Relaxed structures from a DFT study of a vacancy of N next to interstitial H in GaN (P63mc)

They can include metastable forms, forms that only their symmetry keeps from distorting, and reference structures, such as a clean host or a free molecule. Many lattices were held, and may come from another functional. Learned potentials proposed many of the starting structures, and made any amorphous part.

A supercell with the defect (78 Ga, 1 H and 77 N atoms, charge +2), relaxed in r2SCAN:
156
Lattice="11.1438 -2.7574 5.1846 -1.592 -8.2721 10.3692 6.3679 -5.5148 -10.3692" pbc="T T T"
N 7.952 -6.426 -8.418
Ga 6.362 -7.349 -7.783
N 6.365 -7.352 -5.826
N 12.738 -7.352 -5.826
N 9.551 -7.337 -5.82
N 4.775 -4.595 -5.824
Ga 6.349 -9.182 -5.197
Ga 4.771 -6.427 -5.185
Ga 7.942 -6.424 -5.197
Ga 11.161 -6.426 -5.196
N 6.381 -9.182 -3.239
N 12.722 -9.182 -3.239
N 15.915 -9.186 -3.235
N 11.147 -6.451 -3.239
N 4.777 -6.436 -3.231
N 7.956 -6.448 -3.239
N 3.184 -3.678 -3.227
N 6.363 -3.68 -3.232
H 9.548 -9.205 -3.073
Ga 4.755 -10.115 -2.589
Ga 14.348 -10.113 -2.59
Ga 6.354 -7.346 -2.579
Ga 12.75 -7.346 -2.578
Ga 15.921 -7.348 -2.592
Ga 4.772 -4.596 -2.586
Ga 7.951 -4.573 -2.589
Ga 7.822 -10.191 -2.531
Ga 11.284 -10.193 -2.529
Ga 9.551 -7.182 -2.526
N 6.372 -12.863 -0.642
N 4.782 -10.109 -0.642
N 7.966 -10.108 -0.637
N 11.139 -10.107 -0.636
N 14.323 -10.108 -0.641
N 3.184 -7.355 -0.639
N 6.37 -7.354 -0.637
N 9.552 -7.359 -0.635
N 12.737 -7.352 -0.635
N 4.776 -4.596 -0.629
N 7.963 -4.601 -0.641
N 11.143 -4.601 -0.641
N 3.184 -1.839 -0.63
Ga 7.962 -11.966 0.016
Ga 11.142 -11.966 0.017
Ga 4.775 -11.948 0.001
Ga 14.325 -11.948 -0.001
Ga 3.183 -9.192 0.001
Ga 6.354 -9.182 0.016
Ga 9.552 -9.192 0.018
Ga 12.749 -9.179 0.019
Ga 4.77 -6.437 -0.001
Ga 7.944 -6.427 0.018
Ga 11.161 -6.427 0.02
Ga 14.334 -6.43 0.006
Ga 3.183 -3.677 0.003
Ga 6.371 -3.675 -0.004
Ga 1.588 -0.918 -0.005
N 14.33 -11.945 1.949
N 9.559 -14.7 1.953
N 4.775 -11.947 1.951
N 7.961 -11.947 1.957
N 11.146 -11.945 1.956
N 3.184 -9.194 1.952
N 6.371 -9.194 1.956
N 9.552 -9.191 1.952
N 12.735 -9.19 1.959
N 1.589 -6.444 1.952
N 4.779 -6.444 1.954
N 7.963 -6.436 1.958
N 11.144 -6.435 1.96
N 3.183 -3.677 1.983
N 6.379 -3.674 1.952
N 9.556 -3.675 1.952
Ga 1.564 -4.612 2.549
Ga 4.803 -4.61 2.55
Ga 3.184 -1.808 2.55
Ga 6.364 -12.859 2.593
Ga 9.555 -12.862 2.596
Ga 12.738 -12.868 2.594
Ga 4.775 -10.111 2.594
Ga 7.961 -10.111 2.6
Ga 11.145 -10.109 2.6
Ga 14.327 -10.11 2.596
Ga 3.183 -7.361 2.588
Ga 6.373 -7.359 2.597
Ga 9.554 -7.353 2.6
Ga 12.739 -7.351 2.603
Ga 7.971 -4.595 2.594
Ga 11.145 -4.594 2.594
Ga 6.377 -1.834 2.587
N 14.33 -15.623 4.543
N 6.368 -12.867 4.547
N 9.552 -12.869 4.548
N 12.738 -12.867 4.544
N 1.592 -10.111 4.545
N 4.776 -10.11 4.546
N 7.961 -10.111 4.548
N 11.142 -10.111 4.547
N 3.183 -7.355 4.545
N 6.368 -7.353 4.549
N 9.55 -7.354 4.548
N 1.576 -4.605 4.548
N 4.79 -4.604 4.548
N 7.959 -4.596 4.547
N 11.143 -4.594 4.545
N 12.736 -7.353 4.557
Ga 3.182 -3.678 4.851
Ga 12.743 -14.702 5.182
Ga 4.772 -11.946 5.182
Ga 7.96 -11.947 5.184
Ga 11.148 -11.948 5.182
Ga 3.183 -9.199 5.183
Ga 6.368 -9.197 5.182
Ga 9.552 -9.192 5.187
Ga 12.734 -9.197 5.179
Ga 1.59 -6.455 5.173
Ga 4.774 -6.454 5.173
Ga 7.961 -6.435 5.184
Ga 11.139 -6.431 5.179
Ga 6.384 -3.666 5.172
Ga 9.554 -3.673 5.18
N 12.732 -14.709 7.135
N 7.959 -11.955 7.138
N 11.145 -11.955 7.135
N 3.182 -9.19 7.138
N 6.364 -9.195 7.135
N 9.549 -9.193 7.139
N 1.604 -6.429 7.13
N 4.761 -6.43 7.131
N 7.952 -6.431 7.138
N 11.133 -6.43 7.137
Ga 12.74 -12.87 7.778
Ga 9.559 -12.848 7.78
Ga 1.593 -10.115 7.783
Ga 4.774 -10.112 7.778
Ga 7.96 -10.111 7.777
Ga 11.138 -10.116 7.775
Ga -0.016 -7.369 7.779
Ga 3.183 -7.369 7.789
Ga 6.38 -7.372 7.779
Ga 9.544 -7.357 7.774
N 4.778 -10.111 9.729
N 7.96 -10.112 9.728
N 11.142 -10.112 9.731
N 3.185 -7.352 9.732
N 9.55 -7.353 9.729
N 6.364 -7.35 9.727
Ga 11.145 -11.953 10.368
Ga 7.961 -11.947 10.371
Ga 3.188 -9.197 10.366
Ga 6.37 -9.194 10.368
Ga 9.548 -9.193 10.366
N 11.149 -11.95 12.322
N 6.372 -9.188 12.32
N 9.557 -9.188 12.32
Ga 7.96 -10.11 12.96

A supercell with the defect (36 Ga, 1 H and 35 N atoms, charge +2), relaxed in r2SCAN:
72
Lattice="-7.9599 2.7574 5.1846 7.9599 -2.7574 5.1846 4.7759 8.2721 5.1846" pbc="T T T"
N -0.011 1.839 1.948
Ga -1.595 0.907 2.603
Ga 1.599 0.899 2.596
N 6.369 -1.838 4.544
N -1.591 0.916 4.546
N 1.592 0.919 4.544
N 4.762 0.912 4.549
N 3.18 3.678 4.543
N -3.179 3.68 4.552
N -0.006 3.678 4.553
Ga 4.778 -0.936 5.177
Ga -3.18 1.818 5.189
Ga -0.004 1.816 5.191
Ga 3.169 1.846 5.178
Ga -1.593 4.594 5.199
Ga 1.603 4.609 5.193
Ga 4.761 4.606 5.176
Ga 3.189 7.353 5.182
N 4.786 -0.912 7.131
N -3.183 1.832 7.136
N 0.004 1.837 7.137
N 3.198 1.847 7.133
N -4.784 4.597 7.138
N 1.598 4.595 7.138
N 4.77 4.585 7.132
N 7.966 4.58 7.131
N 6.367 7.346 7.134
N 0.005 7.356 7.137
N 3.179 7.355 7.133
N -1.593 4.597 7.157
H 6.355 1.808 7.275
Ga -3.204 3.665 7.746
Ga 0.02 3.666 7.748
Ga -1.593 6.46 7.747
Ga 4.646 0.843 7.837
Ga 8.098 0.835 7.842
Ga -1.59 0.914 7.778
Ga 1.58 0.911 7.779
Ga 3.178 3.681 7.791
Ga 9.566 3.683 7.79
Ga 6.367 3.858 7.847
Ga -4.762 6.433 7.78
Ga 1.595 6.436 7.78
Ga 7.964 6.448 7.779
Ga 4.765 6.456 7.78
Ga -0.012 9.185 7.78
N 1.595 0.92 9.728
N 0.01 3.67 9.737
N 3.18 3.678 9.735
N 6.367 3.671 9.738
N 9.554 3.677 9.732
N -1.593 6.447 9.737
N 1.592 6.434 9.729
N 4.778 6.432 9.726
N 7.96 6.432 9.727
N -3.181 9.192 9.73
N 0.002 9.192 9.728
Ga -1.595 4.594 10.068
Ga -0.002 1.82 10.362
Ga 3.168 1.848 10.376
Ga 1.598 4.608 10.364
Ga 4.758 4.606 10.377
Ga 7.979 4.602 10.377
Ga 3.186 7.349 10.371
Ga 6.367 7.35 10.369
Ga 0.015 7.358 10.36
Ga -1.591 10.107 10.366
N 1.578 4.604 12.318
N 4.771 4.603 12.322
N 3.182 7.352 12.321
N 6.372 7.355 12.32
Ga 4.776 6.445 12.963

A supercell with the defect (36 Ga, 1 H and 35 N atoms, charge +2), relaxed in HSE06:
72
Lattice="-7.9599 2.7574 5.1846 7.9599 -2.7574 5.1846 4.7759 8.2721 5.1846" pbc="T T T"
N -0.01 1.839 1.949
Ga -1.595 0.909 2.603
Ga 1.601 0.896 2.596
N 6.369 -1.837 4.545
N -1.591 0.917 4.546
N 1.593 0.919 4.545
N 4.764 0.913 4.548
N 3.182 3.677 4.545
N -3.181 3.679 4.552
N -0.004 3.678 4.553
Ga 4.778 -0.934 5.176
Ga -3.181 1.817 5.189
Ga -0.004 1.815 5.191
Ga 3.17 1.845 5.178
Ga -1.593 4.594 5.193
Ga 1.605 4.61 5.193
Ga 4.763 4.605 5.175
Ga 3.189 7.353 5.181
N 4.784 -0.913 7.133
N -3.182 1.833 7.136
N 0.002 1.836 7.137
N 3.197 1.846 7.134
N -4.784 4.597 7.139
N 1.599 4.595 7.139
N 4.771 4.586 7.133
N 7.965 4.581 7.133
N 6.367 7.344 7.136
N 0.005 7.355 7.137
N 3.179 7.357 7.134
N -1.592 4.597 7.155
H 6.356 1.809 7.273
Ga -3.204 3.664 7.742
Ga 0.022 3.665 7.744
Ga -1.592 6.46 7.743
Ga 4.632 0.835 7.842
Ga 8.113 0.827 7.847
Ga -1.591 0.914 7.778
Ga 1.576 0.911 7.779
Ga 3.179 3.68 7.791
Ga 9.565 3.682 7.79
Ga -4.758 6.433 7.78
Ga 1.596 6.435 7.779
Ga 7.966 6.45 7.779
Ga 4.763 6.459 7.779
Ga -0.014 9.182 7.78
Ga 6.367 3.875 7.852
N 1.594 0.92 9.729
N 0.009 3.671 9.735
N 3.18 3.678 9.736
N 6.367 3.673 9.738
N 9.554 3.677 9.733
N -1.593 6.445 9.735
N 1.592 6.434 9.731
N 4.777 6.432 9.727
N 7.961 6.433 9.728
N -3.182 9.191 9.731
N 0.002 9.191 9.729
Ga -1.595 4.594 10.054
Ga -0.003 1.821 10.361
Ga 3.166 1.848 10.377
Ga 1.597 4.608 10.363
Ga 4.757 4.607 10.377
Ga 7.981 4.603 10.377
Ga 3.186 7.349 10.371
Ga 6.367 7.349 10.369
Ga 0.014 7.357 10.36
Ga -1.592 10.107 10.366
N 1.58 4.602 12.319
N 4.772 4.603 12.322
N 3.181 7.352 12.322
N 6.371 7.354 12.322
Ga 4.775 6.445 12.963

A supercell with the defect (36 Ga, 1 H and 35 N atoms, charge +2), relaxed in PBEsol:
72
Lattice="-7.9599 2.7574 5.1846 7.9599 -2.7574 5.1846 4.7759 8.2721 5.1846" pbc="T T T"
N -0.01 1.837 1.947
Ga -1.594 0.908 2.604
Ga 1.601 0.898 2.597
N 6.369 -1.838 4.544
N -1.591 0.916 4.546
N 1.592 0.919 4.544
N 3.181 3.678 4.544
N 4.762 0.913 4.55
N -3.181 3.679 4.551
N -0.005 3.678 4.552
Ga 4.778 -0.936 5.177
Ga -3.18 1.818 5.189
Ga -0.004 1.816 5.191
Ga 3.169 1.845 5.178
Ga -1.593 4.594 5.194
Ga 1.603 4.609 5.193
Ga 4.762 4.606 5.176
Ga 3.189 7.353 5.182
N 4.784 -0.915 7.13
N -3.182 1.833 7.136
N 0.003 1.837 7.137
N 3.196 1.848 7.132
N -4.783 4.596 7.139
N 1.597 4.595 7.139
N 4.768 4.587 7.131
N 7.969 4.581 7.13
N 6.367 7.345 7.135
N 0.004 7.355 7.137
N 3.179 7.356 7.133
N -1.592 4.597 7.152
H 6.355 1.805 7.259
Ga -3.201 3.666 7.746
Ga 0.019 3.667 7.748
Ga -1.592 6.457 7.747
Ga 4.64 0.839 7.837
Ga 8.105 0.831 7.842
Ga -1.59 0.914 7.778
Ga 1.579 0.911 7.781
Ga 3.178 3.68 7.791
Ga 9.566 3.683 7.791
Ga 6.368 3.867 7.847
Ga -4.76 6.433 7.781
Ga 1.596 6.435 7.78
Ga 7.965 6.449 7.78
Ga 4.765 6.458 7.781
Ga -0.014 9.184 7.781
N 1.594 0.92 9.729
N 0.01 3.67 9.738
N 3.18 3.678 9.735
N 6.367 3.672 9.737
N 9.554 3.678 9.733
N -1.593 6.447 9.738
N 1.593 6.435 9.729
N 4.777 6.432 9.727
N 7.96 6.433 9.728
N -3.181 9.192 9.73
N 0.002 9.192 9.728
Ga -1.595 4.594 10.079
Ga -0.002 1.82 10.362
Ga 3.168 1.848 10.376
Ga 1.598 4.608 10.363
Ga 4.757 4.606 10.377
Ga 7.979 4.602 10.377
Ga 3.186 7.349 10.371
Ga 6.367 7.349 10.37
Ga 0.015 7.358 10.36
Ga -1.592 10.107 10.367
N 1.581 4.605 12.317
N 4.772 4.603 12.322
N 3.182 7.352 12.321
N 6.371 7.355 12.32
Ga 4.776 6.445 12.964

A supercell with the defect (36 Ga, 1 H and 35 N atoms, charge +2), relaxed in RPBE:
72
Lattice="-7.9599 2.7574 5.1846 7.9599 -2.7574 5.1846 4.7759 8.2721 5.1846" pbc="T T T"
N -0.014 1.841 1.946
Ga -1.593 0.905 2.604
Ga 1.599 0.901 2.595
N 6.37 -1.839 4.542
N -1.591 0.916 4.547
N 1.591 0.92 4.543
N -3.176 3.682 4.545
N -0.011 3.681 4.546
N 3.177 3.679 4.542
N 4.765 0.914 4.561
Ga 4.778 -0.938 5.175
Ga -3.179 1.821 5.188
Ga -0.005 1.82 5.19
Ga 3.168 1.847 5.178
Ga -1.594 4.594 5.2
Ga 1.599 4.608 5.192
Ga 4.759 4.606 5.175
Ga 3.189 7.352 5.181
N 4.79 -0.912 7.129
N -3.183 1.834 7.137
N 0.005 1.841 7.138
N 3.202 1.85 7.131
N -4.782 4.596 7.14
N 1.594 4.593 7.14
N 4.769 4.58 7.13
N 7.967 4.576 7.129
N 6.366 7.346 7.134
N 0.001 7.355 7.138
N 3.18 7.353 7.132
H 6.358 1.814 7.221
N -1.594 4.597 7.156
Ga 4.656 0.848 7.828
Ga 8.088 0.842 7.832
Ga -1.588 0.915 7.776
Ga 1.583 0.913 7.779
Ga -3.199 3.668 7.756
Ga 0.014 3.67 7.758
Ga 3.176 3.681 7.792
Ga 9.567 3.684 7.791
Ga 6.368 3.842 7.835
Ga -4.764 6.433 7.779
Ga 1.594 6.435 7.777
Ga 7.963 6.446 7.779
Ga -1.593 6.454 7.757
Ga 4.767 6.452 7.78
Ga -0.011 9.187 7.779
N 1.596 0.921 9.728
N 0.006 3.672 9.749
N 3.18 3.677 9.736
N 6.367 3.666 9.731
N 9.553 3.678 9.733
N -1.594 6.444 9.748
N 1.593 6.435 9.727
N 4.779 6.43 9.726
N 7.96 6.432 9.727
N -3.181 9.192 9.729
N 0.003 9.193 9.728
Ga -1.595 4.594 10.129
Ga -0.002 1.819 10.361
Ga 3.171 1.847 10.376
Ga 1.599 4.609 10.364
Ga 4.76 4.604 10.376
Ga 7.976 4.6 10.376
Ga 3.187 7.348 10.37
Ga 6.367 7.35 10.369
Ga 0.016 7.359 10.359
Ga -1.591 10.108 10.366
N 1.575 4.607 12.316
N 4.773 4.601 12.323
N 3.183 7.352 12.32
N 6.373 7.357 12.319
Ga 4.778 6.445 12.962
